Relaxed structures: Fm-3m ScSb(100) on Pnnm Pd2B(110)

9 cells of ScSb(100) on 7 of Pd2B(110), with [013] along [1-1-2]; the film is strained by +1.1% and −2.6% in the plane and +0.5% along its normal. The learned potential PET-MAD placed the film on the substrate, for up to three pairs of terminations. DFT then relaxed up to 6 Å on each side of the interface, with the rest of the substrate held and the rest of the film rigid, and the same atoms of each slab alone.

The interface (56 B, 112 Pd, 36 Sb and 36 Sc atoms), relaxed in r2SCAN+rVV10:
240
Lattice="-6.2736 6.9605 0 -9.4103 -13.921 0 0 0 38.4" pbc="T T F"
Pd -12.548 -7.685 7.301
Pd -9.412 -7.685 7.301
Pd -6.275 -7.685 7.301
Pd -9.412 -0.724 7.301
Pd -6.275 -0.724 7.301
Pd -3.138 -0.724 7.301
Pd -6.275 6.236 7.301
Pd -10.981 -9.988 8.284
Pd -7.844 -9.989 8.284
Pd -10.981 -3.028 8.284
Pd -7.844 -3.028 8.284
Pd -4.707 -3.028 8.284
Pd -7.844 3.933 8.284
Pd -4.707 3.933 8.284
B -9.414 -11.351 8.525
B -12.551 -4.391 8.525
B -9.414 -4.391 8.525
B -6.277 -4.391 8.525
B -3.14 -4.391 8.525
B -6.277 2.57 8.525
B -3.14 2.57 8.525
B -14.116 -7.849 8.583
B -10.979 -7.849 8.583
B -7.842 -7.849 8.583
B -10.979 -0.888 8.583
B -7.842 -0.888 8.583
B -4.705 -0.888 8.583
B -1.569 -0.888 8.583
Pd -14.116 -5.718 8.864
Pd -10.979 -5.718 8.864
Pd -7.843 -5.718 8.864
Pd -4.706 -5.718 8.864
Pd -7.843 1.242 8.864
Pd -4.706 1.242 8.864
Pd -1.569 1.242 8.864
Pd -12.546 -8.062 10.012
Pd -9.409 -8.062 10.012
Pd -6.273 -8.062 10.012
Pd -9.409 -1.102 10.012
Pd -6.273 -1.102 10.012
Pd -3.136 -1.102 10.012
Pd -6.273 5.859 10.012
Pd -9.412 -10.85 10.643
Pd -12.549 -3.89 10.643
Pd -9.412 -3.89 10.643
Pd -6.275 -3.89 10.643
Pd -3.138 -3.89 10.643
Pd -6.275 3.071 10.643
Pd -3.138 3.071 10.643
Pd -14.114 -6.197 11.715
Pd -10.978 -6.197 11.715
Pd -7.841 -6.197 11.715
Pd -4.704 -6.197 11.715
Pd -7.841 0.764 11.715
Pd -4.704 0.764 11.715
Pd -1.567 0.764 11.715
B -10.98 -11.048 12.038
B -7.843 -11.048 12.038
B -12.548 -7.57 12.046
B -9.411 -7.57 12.046
B -6.274 -7.57 12.046
B -10.98 -4.088 12.038
B -7.843 -4.088 12.038
B -4.706 -4.088 12.038
B -9.411 -0.61 12.046
B -6.274 -0.61 12.046
B -3.137 -0.61 12.046
B -7.843 2.873 12.038
B -4.706 2.873 12.038
B -6.274 6.351 12.046
Pd -10.979 -8.942 12.351
Pd -7.842 -8.942 12.351
Pd -10.979 -1.982 12.351
Pd -7.842 -1.982 12.351
Pd -4.705 -1.982 12.351
Pd -1.568 -1.982 12.351
Pd -4.705 4.979 12.351
Pd -9.41 -11.245 13.43
Pd -12.547 -4.285 13.43
Pd -9.41 -4.285 13.43
Pd -6.274 -4.285 13.43
Pd -3.137 -4.285 13.43
Pd -6.274 2.676 13.43
Pd -3.137 2.676 13.43
Pd -12.547 -7.069 14.105
Pd -9.41 -7.069 14.105
Pd -6.274 -7.069 14.105
Pd -9.41 -0.109 14.105
Pd -6.274 -0.109 14.105
Pd -3.137 -0.109 14.105
Pd -6.274 6.852 14.105
Pd -4.708 -2.402 15.146
Pd -10.984 -9.379 15.18
Pd -7.825 -9.377 15.167
Pd -10.983 -2.399 15.206
Pd -7.84 -2.393 15.171
Pd -7.837 4.571 15.18
Pd -4.71 4.566 15.171
B -9.405 -10.746 15.48
B -14.122 -7.27 15.513
B -10.983 -7.28 15.51
B -7.816 -7.266 15.48
B -12.547 -3.777 15.513
B -9.403 -3.771 15.471
B -6.275 -3.781 15.464
B -3.139 -3.775 15.453
B -10.972 -0.292 15.508
B -7.837 -0.292 15.501
B -4.701 -0.305 15.501
B -1.583 -0.283 15.513
B -6.272 3.187 15.475
B -3.149 3.172 15.48
Pd -10.98 -5.152 15.704
Pd -14.109 -5.162 15.782
Pd -7.843 -5.16 15.817
Pd -4.709 -5.155 15.822
Pd -7.842 1.815 15.798
Pd -4.712 1.803 15.793
Pd -10.983 -12.109 15.86
Pd -9.366 -7.54 16.846
Pd -6.254 -7.49 16.912
Pd -12.552 -7.37 16.907
Pd -3.158 -0.456 16.931
Pd -9.392 -0.442 16.909
Pd -6.264 -0.446 16.904
Pd -6.299 6.494 16.922
Pd -9.329 -10.274 17.535
Pd -12.594 -10.186 17.509
Pd -3.143 -3.252 17.49
Pd -9.383 -3.242 17.51
Pd -6.261 -3.234 17.486
Pd -6.258 3.677 17.521
Pd -12.576 -3.329 17.633
Pd -10.753 -5.653 18.416
Pd -14.259 -5.616 18.645
B -10.982 -10.375 18.743
Pd -7.815 -5.668 18.66
Pd -4.625 -5.686 18.694
Pd -7.831 1.339 18.74
B -4.68 -3.47 18.812
Pd -4.763 1.409 18.762
Pd -1.519 1.362 18.76
B -7.863 3.488 18.806
B -9.343 -7.049 18.912
B -10.947 -3.565 18.865
B -7.824 -3.523 18.861
B -6.227 -6.976 18.977
B -12.5 -6.692 19.009
B -9.372 -0.083 19.039
B -6.274 0.017 18.991
B -3.183 0.125 18.988
B -4.706 3.547 18.98
B -6.308 6.836 19.026
B -7.805 -10.53 19.114
Pd -11.024 -8.247 19.24
Pd -7.779 -8.374 19.31
Pd -14.013 -8.248 19.316
Pd -10.973 -1.429 19.3
Pd -7.792 -1.389 19.32
Pd -1.707 -1.309 19.33
Pd -4.734 -1.335 19.392
Pd -6.19 -3.913 20.119
Pd -12.337 -4.52 20.233
Pd -3.136 -3.811 20.25
Pd -3.029 3.162 20.218
Pd -9.533 -10.347 20.295
Pd -9.403 -3.622 20.274
Pd -6.392 3.649 20.252
Sc -6.339 -6.855 21.616
Sc -3.537 0.617 21.667
Sb -6.187 -0.503 21.905
Sb -8.91 -8.182 21.956
Sb -12.867 -6.612 22.018
Sb -11.456 -2.656 22.046
Sc -6.022 6.111 21.952
Sb -10.396 -12.064 22.125
Sb -2.303 -2.037 22.1
Sc -8.843 -1.502 22.142
Sb -10.031 1.211 22.086
Sc -10.237 -5.555 22.211
Sc -11.572 -9.223 22.325
Sb -7.662 -4.306 22.294
Sb -4.726 3.348 22.297
Sc -7.758 -10.889 22.407
Sc -4.991 -3.071 22.442
Sc -7.366 2.133 22.353
Sb -6.348 -7.014 24.986
Sb -3.556 0.694 24.994
Sb -6 6.147 25.031
Sc -10.385 -12.043 25.089
Sc -8.931 -8.174 25.081
Sc -12.81 -6.615 25.086
Sb -10.182 -5.483 25.116
Sc -7.577 -4.314 25.147
Sc -11.395 -2.734 25.072
Sc -2.317 -1.975 25.087
Sb -8.795 -1.569 25.093
Sc -6.157 -0.446 25.085
Sc -10.03 1.119 25.084
Sc -4.766 3.419 25.15
Sb -7.741 -10.875 25.213
Sb -11.569 -9.305 25.177
Sb -4.953 -3.13 25.234
Sb -7.378 2.247 25.19
Sb -10.352 -12.036 28.006
Sb -8.958 -8.169 28.006
Sb -12.792 -6.622 28.006
Sb -7.564 -4.302 28.006
Sb -11.398 -2.755 28.006
Sb -2.336 -1.982 28.006
Sb -6.17 -0.435 28.006
Sb -10.004 1.112 28.006
Sb -4.776 3.432 28.006
Sc -7.736 -10.877 28.101
Sc -11.57 -9.33 28.101
Sc -6.342 -7.01 28.101
Sc -10.176 -5.463 28.101
Sc -4.948 -3.143 28.101
Sc -8.782 -1.597 28.101
Sc -3.554 0.724 28.101
Sc -7.388 2.27 28.101
Sc -5.994 6.137 28.101
Sc -10.353 -12.031 30.838
Sc -8.959 -8.164 30.838
Sc -12.793 -6.617 30.838
Sc -7.565 -4.297 30.838
Sc -11.399 -2.75 30.838
Sc -2.337 -1.977 30.838
Sc -6.171 -0.43 30.838
Sc -10.005 1.117 30.838
Sc -4.777 3.437 30.838
Sb -7.738 -10.873 31.156
Sb -11.572 -9.326 31.156
Sb -6.344 -7.006 31.156
Sb -10.178 -5.459 31.156
Sb -4.95 -3.139 31.156
Sb -8.784 -1.592 31.156
Sb -3.556 0.728 31.156
Sb -7.389 2.275 31.156
Sb -5.995 6.142 31.156

The strained slab of Fm-3m ScSb(100) alone (36 Sb and 36 Sc atoms), relaxed in r2SCAN+rVV10:
72
Lattice="-6.2736 6.9605 0 -9.4103 -13.921 0 0 0 22.4" pbc="T T F"
Sb -10.349 -12.058 6.66
Sb -8.954 -8.191 6.66
Sb -12.788 -6.644 6.66
Sb -7.56 -4.324 6.66
Sb -11.394 -2.777 6.66
Sb -2.332 -2.004 6.66
Sb -6.166 -0.457 6.66
Sb -10 1.09 6.66
Sb -4.772 3.41 6.66
Sc -7.735 -10.898 6.942
Sc -11.569 -9.351 6.942
Sc -6.34 -7.031 6.942
Sc -10.175 -5.484 6.942
Sc -4.947 -3.164 6.942
Sc -8.78 -1.617 6.942
Sc -3.553 0.704 6.942
Sc -7.386 2.251 6.942
Sc -5.992 6.117 6.942
Sc -10.348 -12.062 9.667
Sc -8.954 -8.195 9.666
Sc -12.787 -6.648 9.666
Sc -7.56 -4.328 9.666
Sc -11.393 -2.781 9.666
Sc -2.332 -2.008 9.666
Sc -6.165 -0.461 9.666
Sc -10 1.086 9.666
Sc -4.771 3.406 9.666
Sb -7.734 -10.901 9.795
Sb -11.568 -9.354 9.795
Sb -6.34 -7.034 9.795
Sb -10.174 -5.488 9.795
Sb -4.946 -3.167 9.795
Sb -8.78 -1.62 9.795
Sb -3.552 0.7 9.795
Sb -7.386 2.246 9.795
Sb -5.991 6.113 9.795
Sb -10.348 -12.067 12.63
Sb -8.953 -8.2 12.63
Sb -12.787 -6.653 12.63
Sb -7.559 -4.333 12.63
Sb -11.393 -2.786 12.63
Sb -2.331 -2.013 12.63
Sb -6.165 -0.466 12.63
Sb -9.999 1.081 12.63
Sb -4.771 3.401 12.63
Sc -7.732 -10.908 12.725
Sc -11.566 -9.361 12.725
Sc -6.338 -7.041 12.725
Sc -10.171 -5.494 12.725
Sc -4.944 -3.174 12.725
Sc -8.777 -1.628 12.725
Sc -3.549 0.693 12.725
Sc -7.383 2.239 12.725
Sc -5.989 6.106 12.725
Sc -10.349 -12.062 15.462
Sc -8.955 -8.195 15.462
Sc -12.789 -6.648 15.462
Sc -7.561 -4.328 15.462
Sc -11.395 -2.781 15.462
Sc -2.333 -2.008 15.462
Sc -6.167 -0.461 15.462
Sc -10 1.086 15.462
Sc -4.772 3.406 15.462
Sb -7.734 -10.904 15.78
Sb -11.567 -9.357 15.78
Sb -6.339 -7.037 15.78
Sb -10.173 -5.49 15.78
Sb -4.945 -3.17 15.78
Sb -8.779 -1.623 15.78
Sb -3.551 0.697 15.78
Sb -7.385 2.244 15.78
Sb -5.991 6.111 15.78
